Relaxed crystal structures

TmZn5 (P6/mmm), relaxed in r2SCAN:
{"group": "P6/mmm", "cell": {"a": 5.212, "c": 4.127}, "sites": [["Tm", "1a", 0, 0, 0], ["Zn", "2c", "1/3", "2/3", 0], ["Zn", "3g", 0.5, 0, 0.5]]}

Li2Tm2Zn15 (R-3m), relaxed in r2SCAN:
{"group": "R-3m", "cell": {"a": 8.893, "c": 12.741}, "sites": [["Tm", "6c", 0, 0, 0.3414], ["Li", "6c", 0, 0, 0.0993], ["Zn", "9d", 0.5, 0, 0.5], ["Zn", "18f", 0.3011, 0, 0], ["Zn", "18h", 0.1635, 0.8365, 0.488]]}

Tm2Cd2Zn15 (R-3m), relaxed in r2SCAN:
{"group": "R-3m", "cell": {"a": 8.956, "c": 13.063}, "sites": [["Tm", "6c", 0, 0, 0.3423], ["Cd", "6c", 0, 0, 0.106], ["Zn", "9d", 0.5, 0, 0.5], ["Zn", "18f", 0.3035, 0, 0], ["Zn", "18h", 0.1596, 0.8404, 0.4865]]}

Tm6Zn23 (Fm-3m), relaxed in r2SCAN:
{"group": "Fm-3m", "cell": {"a": 12.434}, "sites": [["Tm", "24e", 0.2054, 0, 0], ["Zn", "4b", 0.5, 0.5, 0.5], ["Zn", "24d", 0, 0.25, 0.25], ["Zn", "32f", 0.3772, 0.3772, 0.3772], ["Zn", "32f", 0.1712, 0.1712, 0.1712]]}

Li2TmZn4 (P63/mmc), relaxed in r2SCAN:
{"group": "P6_3/mmc", "cell": {"a": 4.401, "c": 13.969}, "sites": [["Tm", "2d", "1/3", "2/3", 0.75], ["Li", "4f", "1/3", "2/3", 0.964], ["Zn", "4e", 0, 0, 0.1231], ["Zn", "4f", "1/3", "2/3", 0.1479]]}

Li3TmZn5 (P-3m1), relaxed in r2SCAN:
{"group": "P-3m1", "cell": {"a": 4.341, "c": 17.482}, "sites": [["Tm", "2c", 0, 0, 0.097], ["Zn", "2d", "1/3", "2/3", 0.0078], ["Zn", "2d", "1/3", "2/3", 0.1824], ["Zn", "2d", "1/3", "2/3", 0.7847], ["Zn", "2d", "1/3", "2/3", 0.6266], ["Zn", "2c", 0, 0, 0.4247], ["Li", "2c", 0, 0, 0.2751], ["Li", "2d", "1/3", "2/3", 0.3275], ["Li", "2d", "1/3", "2/3", 0.4754]]}

TmMgZn4 (F-43m), relaxed in r2SCAN:
{"group": "F-43m", "cell": {"a": 7.435}, "sites": [["Tm", "4a", 0, 0, 0], ["Mg", "4c", 0.25, 0.25, 0.25], ["Zn", "16e", 0.6259, 0.6259, 0.6259]]}
